Relaxed crystal structures

TiNb2O3 (P4/mmm), relaxed in r2SCAN:
{"group": "P4/mmm", "cell": {"a": 4.16, "c": 4.178}, "sites": [["Ti", "1c", 0.5, 0.5, 0], ["Nb", "2e", 0, 0.5, 0.5], ["O", "2f", 0, 0.5, 0], ["O", "1b", 0, 0, 0.5]]}

Sr3Nb2O7 (Cmcm), relaxed in r2SCAN:
{"group": "Cmcm", "cell": {"a": 20.705, "b": 5.709, "c": 5.675}, "sites": [["Sr", "4c", 0, 0.2483, 0.25], ["Sr", "8g", 0.1863, 0.2393, 0.25], ["Nb", "8g", 0.0977, 0.7486, 0.25], ["O", "4c", 0, 0.7262, 0.25], ["O", "8e", 0.0923, 0, 0], ["O", "8e", 0.3982, 0, 0], ["O", "8g", 0.1973, 0.7792, 0.25]]}

Sr2NbO4 (Cmce), relaxed in r2SCAN:
{"group": "Cmce", "cell": {"a": 5.649, "b": 12.748, "c": 5.679}, "sites": [["Sr", "8f", 0, 0.3528, 0.0067], ["Nb", "4a", 0, 0, 0], ["O", "8e", 0.25, 0.0051, 0.25], ["O", "8f", 0, 0.1635, 0.9806]]}

Ti2NbO3 (P4/mmm), relaxed in r2SCAN:
{"group": "P4/mmm", "cell": {"a": 4.151, "c": 4.033}, "sites": [["Nb", "1c", 0.5, 0.5, 0], ["Ti", "2e", 0, 0.5, 0.5], ["O", "2f", 0, 0.5, 0], ["O", "1b", 0, 0, 0.5]]}
